Relaxed crystal structures

BaZrNbSe5 (P1), relaxed in r2SCAN:
{"group": "P1", "cell": {"a": 7.356, "b": 15.05, "c": 18.541, "alpha": 69.49, "beta": 79.43, "gamma": 76.82}, "sites": [["Ba", "1a", 0, 0, 0], ["Ba", "1a", 0.0101, 0.4779, 0.5151], ["Ba", "1a", 0.1346, 0.4462, 0.2661], ["Ba", "1a", 0.2079, 0.9228, 0.7563], ["Ba", "1a", 0.5135, 0.755, 0.2132], ["Ba", "1a", 0.5542, 0.2305, 0.7027], ["Ba", "1a", 0.676, 0.6768, 0.9706], ["Ba", "1a", 0.7266, 0.1985, 0.4546], ["Zr", "1a", 0.1311, 0.8372, 0.4864], ["Zr", "1a", 0.1321, 0.1811, 0.1548], ["Zr", "1a", 0.1377, 0.4913, 0.8226], ["Zr", "1a", 0.6129, 0.8383, 0.4843], ["Zr", "1a", 0.6307, 0.1886, 0.1434], ["Zr", "1a", 0.636, 0.4877, 0.8263], ["Zr", "1a", 0.8685, 0.0111, 0.3185], ["Zr", "1a", 0.876, 0.664, 0.6543], ["Nb", "1a", 0.1197, 0.7045, 0.0893], ["Nb", "1a", 0.1484, 0.1891, 0.5838], ["Nb", "1a", 0.3356, 0.3401, 0.9832], ["Nb", "1a", 0.3756, 0.6602, 0.6577], ["Nb", "1a", 0.3807, 0.0115, 0.3201], ["Nb", "1a", 0.5812, 0.4877, 0.3859], ["Nb", "1a", 0.5881, 0.973, 0.8808], ["Nb", "1a", 0.9294, 0.3388, 0.9844], ["Se", "1a", 0.0557, 0.8144, 0.161], ["Se", "1a", 0.0673, 0.1475, 0.3089], ["Se", "1a", 0.0695, 0.2878, 0.6655], ["Se", "1a", 0.0702, 0.487, 0.9706], ["Se", "1a", 0.0751, 0.8007, 0.6415], ["Se", "1a", 0.1475, 0.2874, 0.4487], ["Se", "1a", 0.1531, 0.7874, 0.9515], ["Se", "1a", 0.1878, 0.875, 0.3322], ["Se", "1a", 0.1913, 0.5271, 0.6641], ["Se", "1a", 0.193, 0.1918, 0.0027], ["Se", "1a", 0.2811, 0.5832, 0.3524], ["Se", "1a", 0.299, 0.0775, 0.8417], ["Se", "1a", 0.3131, 0.9772, 0.4724], ["Se", "1a", 0.319, 0.322, 0.1344], ["Se", "1a", 0.3306, 0.635, 0.8029], ["Se", "1a", 0.401, 0.5964, 0.1326], ["Se", "1a", 0.4304, 0.6979, 0.5025], ["Se", "1a", 0.4373, 0.0414, 0.1701], ["Se", "1a", 0.442, 0.3532, 0.8357], ["Se", "1a", 0.4463, 0.0894, 0.6151], ["Se", "1a", 0.5622, 0.1485, 0.3073], ["Se", "1a", 0.565, 0.8007, 0.6399], ["Se", "1a", 0.5795, 0.4628, 0.9725], ["Se", "1a", 0.5815, 0.3897, 0.5211], ["Se", "1a", 0.5833, 0.8904, 0.0184], ["Se", "1a", 0.6537, 0.8625, 0.8095], ["Se", "1a", 0.6787, 0.389, 0.3042], ["Se", "1a", 0.6823, 0.5274, 0.6648], ["Se", "1a", 0.6818, 0.8719, 0.3303], ["Se", "1a", 0.6852, 0.2124, 0.998], ["Se", "1a", 0.8018, 0.5942, 0.3503], ["Se", "1a", 0.8166, 0.9701, 0.4746], ["Se", "1a", 0.8258, 0.6307, 0.8049], ["Se", "1a", 0.8275, 0.0709, 0.8334], ["Se", "1a", 0.8282, 0.3199, 0.1329], ["Se", "1a", 0.8729, 0.6102, 0.1325], ["Se", "1a", 0.9196, 0.0865, 0.6216], ["Se", "1a", 0.931, 0.7046, 0.4981], ["Se", "1a", 0.9318, 0.0452, 0.1678], ["Se", "1a", 0.9445, 0.3556, 0.8376]]}

BaZrNbSe5 (P1), relaxed in r2SCAN:
{"group": "P1", "cell": {"a": 7.38, "b": 19.332, "c": 14.92, "alpha": 64.39, "beta": 76.96, "gamma": 90.09}, "sites": [["Nb", "1a", 0.198, 0.011, 0], ["Nb", "1a", 0.7959, 0.0093, 0.0008], ["Nb", "1a", -0.0013, 0.1461, 0.0045], ["Zr", "1a", 0.0015, 0.8443, 0.9967], ["Zr", "1a", 0.4968, 0.1572, 0.0055], ["Zr", "1a", 0.4995, 0.8527, 0.998], ["Zr", "1a", 0.2265, 0.3216, 0.0088], ["Zr", "1a", 0.751, 0.6734, 0.9923], ["Zr", "1a", 0.7263, 0.3318, 0.0074], ["Zr", "1a", 0.2604, 0.6699, 0.9929], ["Zr", "1a", -0.0013, 0.5001, -0.0002], ["Nb", "1a", 0.4865, 0.4995, -0.0003], ["Se", "1a", 0.9298, 0.0085, 0.1441], ["Se", "1a", 0.0582, 0.9941, 0.8672], ["Se", "1a", 0.444, 0.0105, 0.1149], ["Se", "1a", 0.55, 0.998, 0.8855], ["Se", "1a", 0.1827, 0.1718, 0.13], ["Se", "1a", 0.8024, 0.8269, 0.8742], ["Se", "1a", 0.6939, 0.1763, 0.1247], ["Se", "1a", 0.3097, 0.826, 0.8747], ["Se", "1a", 0.9304, 0.348, 0.1294], ["Se", "1a", 0.0578, 0.6534, 0.8709], ["Se", "1a", 0.4274, 0.3509, 0.1261], ["Se", "1a", 0.5581, 0.6505, 0.873], ["Se", "1a", 0.1859, 0.5188, 0.122], ["Se", "1a", 0.7987, 0.4827, 0.88], ["Se", "1a", 0.6859, 0.5198, 0.1172], ["Se", "1a", 0.2997, 0.4807, 0.8801], ["Se", "1a", 0.9454, 0.6883, 0.115], ["Se", "1a", 0.0395, 0.3092, 0.8871], ["Se", "1a", 0.4475, 0.6895, 0.1128], ["Se", "1a", 0.5405, 0.3142, 0.8858], ["Se", "1a", 0.1855, 0.855, 0.1244], ["Se", "1a", 0.8093, 0.1538, 0.8746], ["Se", "1a", 0.6973, 0.8545, 0.1247], ["Se", "1a", 0.3016, 0.1551, 0.8728], ["Ba", "1a", 0.3758, 0.0303, 0.3259], ["Ba", "1a", 0.6414, 0.976, 0.676], ["Ba", "1a", 0.344, 0.5197, 0.3243], ["Ba", "1a", 0.6515, 0.487, 0.6748], ["Nb", "1a", 0.7892, 0.903, 0.4546], ["Nb", "1a", 0.2249, 0.1031, 0.5476], ["Nb", "1a", 0.7716, 0.4003, 0.4645], ["Nb", "1a", 0.2315, 0.6068, 0.5347], ["Se", "1a", 0.0855, 0.8704, 0.3867], ["Se", "1a", 0.9259, 0.1373, 0.6102], ["Se", "1a", 0.5588, 0.8619, 0.3923], ["Se", "1a", 0.4456, 0.1423, 0.6164], ["Se", "1a", 0.0567, 0.3597, 0.399], ["Se", "1a", 0.9422, 0.6455, 0.5995], ["Se", "1a", 0.5287, 0.3558, 0.4122], ["Se", "1a", 0.4682, 0.6516, 0.59], ["Se", "1a", 0.7848, 0.0381, 0.4156], ["Se", "1a", 0.228, 0.9678, 0.5877], ["Se", "1a", 0.7867, 0.5373, 0.4131], ["Se", "1a", 0.2251, 0.4699, 0.5852], ["Se", "1a", 0.7135, 0.8244, 0.6357], ["Se", "1a", 0.3197, 0.1816, 0.3664], ["Se", "1a", 0.707, 0.328, 0.6465], ["Se", "1a", 0.2998, 0.6797, 0.3526], ["Ba", "1a", 0.8475, 0.7312, 0.3576], ["Ba", "1a", 0.1547, 0.277, 0.6422], ["Ba", "1a", 0.788, 0.2199, 0.3893], ["Ba", "1a", 0.1978, 0.7858, 0.6129]]}

BaZrNbSe5 (C2/m), relaxed in r2SCAN+rVV10:
{"group": "C2/m", "cell": {"a": 28.498, "b": 7.282, "c": 19.154, "beta": 115.95}, "sites": [["Ba", "4i", 0.1629, 0, 0.9817], ["Ba", "4i", 0.1647, 0, 0.4758], ["Ba", "4i", 0.3081, 0, 0.7153], ["Ba", "4i", 0.3213, 0, 0.2241], ["Zr", "2a", 0, 0, 0], ["Zr", "2b", 0, 0.5, 0], ["Zr", "4i", 0.0022, 0, 0.3509], ["Zr", "8j", 0.0055, 0.2505, 0.1806], ["Nb", "4h", 0, 0.3012, 0.5], ["Nb", "4i", 0.2704, 0, 0.8961], ["Nb", "4i", 0.2743, 0, 0.3981], ["Nb", "4i", 0.4963, 0, 0.6423], ["Se", "4i", 0.0575, 0, 0.8085], ["Se", "4i", 0.059, 0, 0.4968], ["Se", "4i", 0.0643, 0, 0.1527], ["Se", "4i", 0.178, 0, 0.8206], ["Se", "4i", 0.1822, 0, 0.3207], ["Se", "4i", 0.2948, 0, 0.0341], ["Se", "4i", 0.2952, 0, 0.535], ["Se", "4i", 0.4263, 0, 0.5037], ["Se", "4i", 0.4342, 0, 0.8467], ["Se", "4i", 0.4424, 0, 0.1956], ["Se", "8j", 0.0604, 0.2528, 0.9774], ["Se", "8j", 0.0644, 0.2583, 0.6493], ["Se", "8j", 0.0662, 0.2538, 0.3316], ["Se", "8j", 0.1937, 0.2345, 0.6406], ["Se", "8j", 0.1984, 0.2361, 0.145]]}

BaZrNbSe5 (P-1), relaxed in r2SCAN+rVV10:
{"group": "P-1", "cell": {"a": 6.969, "b": 6.299, "c": 38.244, "alpha": 89.48, "beta": 90.02, "gamma": 90.16}, "sites": [["Zr", "2i", 0.2512, 0.0818, 0.0822], ["Zr", "2i", 0.2408, 0.5814, 0.0818], ["Se", "2i", 0.2713, 0.3184, 0.1382], ["Se", "2i", 0.4909, 0.3246, 0.0477], ["Se", "2i", 0.9636, 0.3177, 0.0586], ["Se", "2i", 0.2242, 0.8243, 0.0256], ["Se", "2i", -0.0009, 0.8188, 0.1154], ["Se", "2i", 0.5236, 0.8168, 0.1071], ["Ba", "2i", 0.7547, 0.252, 0.1383], ["Ba", "2i", 0.7431, 0.7717, 0.0297], ["Zr", "2i", 0.7478, 0.8999, 0.2486], ["Zr", "2i", 0.7462, 0.4031, 0.2458], ["Se", "2i", 0.7524, 0.1612, 0.3014], ["Se", "2i", 0.482, 0.1574, 0.2175], ["Se", "2i", 0.0064, 0.161, 0.2152], ["Se", "2i", 0.7389, 0.6682, 0.19], ["Se", "2i", 0.0203, 0.6569, 0.2746], ["Se", "2i", 0.4827, 0.6551, 0.2769], ["Ba", "2i", 0.2482, 0.1729, 0.2957], ["Ba", "2i", 0.246, 0.7073, 0.1947], ["Se", "2i", 0.2501, 0.8463, 0.3725], ["Se", "2i", 0.7501, 0.8412, 0.3731], ["Se", "2i", 0.0021, 0.3472, 0.3732], ["Se", "2i", 0.4983, 0.3468, 0.3731], ["Nb", "2i", 0.25, 0.1726, 0.4162], ["Nb", "2i", 0.75, 0.1694, 0.4158], ["Nb", "2i", -0.0004, 0.6773, 0.416], ["Nb", "2i", 0.5004, 0.6772, 0.416], ["Se", "2i", 0.2503, 0.8406, 0.4585], ["Se", "2i", 0.7502, 0.84, 0.459], ["Se", "2i", -0.0008, 0.3414, 0.4585], ["Se", "2i", 0.5014, 0.3414, 0.4585]]}

BaZrNbSe5 (P-1), relaxed in r2SCAN:
{"group": "P-1", "cell": {"a": 7.409, "b": 9.828, "c": 13.601, "alpha": 98.11, "beta": 103.94, "gamma": 99.63}, "sites": [["Ba", "2i", 0.1716, 0.3349, 0.372], ["Ba", "2i", 0.2781, 0.1248, 0.677], ["Zr", "2i", 0.081, 0.8265, 0.0006], ["Zr", "2i", 0.4232, 0.1806, 0.0008], ["Nb", "2i", 0.2011, 0.5014, -0.0001], ["Nb", "2i", 0.2253, 0.7667, 0.463], ["Se", "2i", 0.0758, 0.3903, 0.6078], ["Se", "2i", 0.0848, 0.0238, 0.8776], ["Se", "2i", 0.0922, 0.6519, 0.1355], ["Se", "2i", 0.2059, 0.9919, 0.4146], ["Se", "2i", 0.236, 0.6793, 0.8761], ["Se", "2i", 0.2566, 0.3177, 0.1259], ["Se", "2i", 0.2818, 0.7914, 0.6453], ["Se", "2i", 0.4224, 0.3735, 0.8886], ["Se", "2i", 0.4201, 0.975, 0.1207], ["Se", "2i", 0.4579, 0.6452, 0.4125]]}
